Relaxed structures: Pm-3m MgAg(110) on I41/amd Sn(100)

6 cells of MgAg(110) on 5 of Sn(100), with [1-11] along [010]; the film is strained by +2.5% and −1.1% in the plane and −0.1% along its normal. The learned potential PET-MAD placed the film on the substrate, for up to three pairs of terminations. DFT then relaxed up to 6 Å on each side of the interface, with the rest of the substrate held and the rest of the film rigid, and the same atoms of each slab alone.

The interface (30 Ag, 30 Mg and 40 Sn atoms), relaxed in r2SCAN+rVV10:
100
Lattice="0 5.8365 0 -15.9264 0 0 0 0 33.6" pbc="T T F"
Sn -13.18 0.004 6.63
Sn -9.995 0.004 6.63
Sn -6.81 0.004 6.63
Sn -3.624 0.004 6.63
Sn -0.439 0.004 6.63
Sn -13.179 2.922 6.591
Sn -9.994 2.922 6.591
Sn -6.809 2.922 6.591
Sn -3.623 2.922 6.591
Sn -0.438 2.922 6.591
Sn -14.504 2.917 9.331
Sn -11.319 2.917 9.331
Sn -8.133 2.917 9.331
Sn -4.948 2.917 9.331
Sn -1.763 2.917 9.331
Sn -14.978 5.835 9.349
Sn -11.793 5.835 9.349
Sn -8.607 5.835 9.349
Sn -5.422 5.835 9.349
Sn -2.237 5.835 9.349
Sn -12.959 5.835 12.125
Sn -6.516 0.02 12.19
Sn -13.402 2.916 12.213
Sn -6.987 2.936 12.151
Sn -0.664 2.92 12.245
Sn -0.134 0.005 12.345
Sn -10.261 2.926 12.262
Sn -3.843 2.902 12.297
Sn -3.313 5.821 12.269
Sn -9.637 0.008 12.355
Sn -11.85 5.759 14.886
Sn -7.982 3.115 14.971
Sn -5.632 5.733 15.008
Sn -1.514 2.812 15.123
Sn -14.206 3.052 15.093
Sn -15.003 0.102 15.202
Sn -11.141 2.816 15.199
Sn -4.811 2.832 15.189
Sn -2.45 5.764 15.164
Sn -8.712 0.194 15.315
Mg -7.228 2.072 17.64
Mg -9.92 4.203 17.602
Mg -12.669 0.274 17.691
Mg -4.559 0.264 17.723
Mg -15.28 2.197 17.706
Mg -1.999 4.166 17.728
Ag -7.171 5.007 17.683
Ag -10.004 1.277 17.756
Ag -1.962 1.252 17.757
Ag -12.616 3.175 17.755
Ag -15.278 5.127 17.894
Ag -4.629 3.162 17.953
Ag -8.605 3.155 19.901
Ag -11.254 5.126 19.937
Mg -8.601 0.238 20
Ag -13.923 1.242 20.011
Ag -5.948 1.25 20.001
Mg -11.264 2.218 20.047
Ag -0.631 3.212 19.978
Ag -3.322 5.065 20.017
Mg -0.669 0.281 20.084
Mg -3.27 2.163 20.095
Mg -13.894 4.142 20.068
Mg -5.991 4.172 20.089
Mg -12.591 0.256 22.331
Mg -4.628 0.256 22.331
Ag -9.937 1.229 22.331
Ag -1.974 1.229 22.331
Mg -15.246 2.201 22.331
Mg -7.283 2.201 22.331
Ag -12.591 3.174 22.331
Ag -4.628 3.174 22.331
Mg -9.937 4.147 22.331
Mg -1.974 4.147 22.331
Ag -15.246 5.12 22.331
Ag -7.283 5.12 22.331
Mg -8.609 0.254 24.591
Mg -0.646 0.254 24.591
Mg -11.264 2.2 24.591
Mg -3.3 2.2 24.591
Mg -13.918 4.145 24.591
Mg -5.955 4.145 24.591
Ag -13.92 1.23 24.667
Ag -5.957 1.23 24.667
Ag -8.611 3.176 24.667
Ag -0.648 3.176 24.667
Ag -11.265 5.121 24.667
Ag -3.302 5.121 24.667
Ag -9.931 1.236 26.803
Ag -1.968 1.236 26.803
Ag -12.586 3.181 26.803
Ag -4.622 3.181 26.803
Ag -15.24 5.127 26.803
Ag -7.277 5.127 26.803
Mg -12.587 0.261 27.005
Mg -4.624 0.261 27.005
Mg -15.242 2.206 27.005
Mg -7.279 2.206 27.005
Mg -9.933 4.152 27.005
Mg -1.97 4.152 27.005

The strained slab of Pm-3m MgAg(110) alone (30 Ag and 30 Mg atoms), relaxed in r2SCAN+rVV10:
60
Lattice="0 5.8365 0 -15.9264 0 0 0 0 22.4" pbc="T T F"
Mg -12.584 0.265 6.527
Mg -4.618 0.274 6.522
Mg -15.237 2.204 6.526
Mg -7.279 2.206 6.523
Mg -1.97 4.145 6.528
Mg -9.926 4.158 6.527
Ag -9.929 1.238 6.739
Ag -1.959 1.23 6.739
Ag -12.582 3.188 6.739
Ag -4.634 3.198 6.735
Ag -15.236 5.124 6.734
Ag -7.268 5.125 6.736
Mg -8.605 0.255 8.945
Mg -0.64 0.255 8.943
Ag -13.916 1.235 8.86
Ag -5.953 1.232 8.857
Mg -11.259 2.206 8.947
Mg -3.297 2.208 8.941
Ag -8.604 3.176 8.859
Ag -0.641 3.174 8.859
Mg -13.914 4.149 8.947
Mg -5.952 4.151 8.948
Ag -11.264 5.125 8.857
Ag -3.299 5.13 8.858
Mg -12.588 0.258 11.204
Mg -4.625 0.258 11.204
Ag -9.934 1.231 11.204
Ag -1.971 1.231 11.204
Mg -15.242 2.204 11.204
Mg -7.279 2.204 11.204
Ag -12.588 3.177 11.204
Ag -4.625 3.177 11.204
Mg -9.934 4.149 11.204
Mg -1.971 4.149 11.204
Ag -15.242 5.122 11.204
Ag -7.279 5.122 11.204
Mg -8.606 0.256 13.463
Mg -0.643 0.256 13.463
Ag -13.917 1.232 13.539
Ag -5.954 1.232 13.539
Mg -11.261 2.202 13.463
Mg -3.297 2.202 13.463
Ag -8.608 3.178 13.539
Ag -0.645 3.178 13.539
Mg -13.915 4.147 13.463
Mg -5.952 4.147 13.463
Ag -11.262 5.123 13.539
Ag -3.299 5.123 13.539
Ag -9.928 1.238 15.676
Ag -1.965 1.238 15.676
Ag -12.582 3.183 15.676
Ag -4.619 3.183 15.676
Ag -15.237 5.129 15.676
Ag -7.274 5.129 15.676
Mg -12.584 0.263 15.877
Mg -4.621 0.263 15.877
Mg -15.238 2.208 15.877
Mg -7.275 2.208 15.877
Mg -9.93 4.154 15.877
Mg -1.967 4.154 15.877
